Relaxed point defects in Mo5C2 (C2/c)

Each is one defect in a periodic cell, named by the atoms that it adds and removes. Nearby atoms may have rearranged, and its site needn't be the most stable one. Unless it was free, the lattice is the bulk crystal's, which may come from another functional.

One interstitial S atom (C20Mo50S), relaxed in r2SCAN with the lattice free:
71
Lattice="-7.9421 2.6076 5.4247 6.5355 7.8204 -0.0114 -5.1309 7.8213 -5.4017" pbc="T T T"
Mo 0.005 13.543 -5.08
C -0.897 11.783 -4.317
Mo -5.471 8.244 -4.083
C -3.588 9.137 -3.851
Mo -1.69 9.977 -3.556
Mo -1.662 15.175 -3.538
Mo -4.443 5.737 -3.076
Mo -4.445 10.917 -3.122
Mo -0.699 7.326 -2.402
Mo -7.187 9.937 -2.361
Mo -0.672 12.567 -2.366
Mo -3.437 8.295 -1.904
Mo 3.111 10.936 -1.872
Mo -3.426 13.529 -1.882
C -1.49 3.906 -1.598
C -1.508 9.118 -1.616
C -8.064 11.732 -1.634
C -1.518 14.346 -1.602
Mo 0.371 4.854 -1.385
Mo -6.174 7.403 -1.367
Mo -6.145 12.59 -1.393
Mo 0.36 10.041 -1.347
C -4.213 11.702 -1.216
C -4.272 6.499 -1.142
C 2.249 9.142 -1.117
C -4.302 16.958 -1.129
Mo -2.353 5.667 -0.82
Mo -8.917 8.304 -0.842
Mo 4.174 8.306 -0.848
Mo -2.327 10.89 -0.829
Mo -5.162 4.735 -0.392
Mo -5.074 9.885 -0.449
Mo -5.134 15.184 -0.385
Mo 1.287 7.432 -0.203
Mo -1.35 3.083 0.336
Mo -1.361 8.305 0.342
Mo -8.053 10.88 0.28
Mo -1.305 13.501 0.318
Mo -4.017 12.723 0.721
Mo 2.365 4.77 0.773
Mo -4.147 7.282 0.805
Mo -10.723 9.949 0.809
Mo 2.392 9.952 0.814
S -6.04 11.675 0.873
C -2.225 1.32 1.097
C -2.215 6.522 1.116
C -8.77 9.097 1.093
C -2.218 11.727 1.126
Mo -0.35 5.614 1.349
Mo -6.865 8.133 1.289
Mo -0.317 10.855 1.3
Mo -6.914 13.715 1.358
C -4.925 9.05 1.515
C -4.976 3.938 1.552
C 1.537 6.522 1.635
C -4.962 14.413 1.612
Mo -3.006 9.892 1.84
Mo -3.064 4.736 1.866
Mo -9.589 7.36 1.9
Mo -5.864 5.678 2.343
Mo 0.656 8.316 2.349
Mo -6.04 10.407 2.745
Mo -2.07 12.545 3.046
Mo -2.021 7.342 3.051
Mo -4.859 3.074 3.485
Mo -4.767 8.23 3.496
C -2.908 9.121 3.803
Mo -1.055 10.048 4.055
C -5.717 6.503 4.276
Mo -3.8 5.687 4.568
Mo -6.574 4.738 5.039
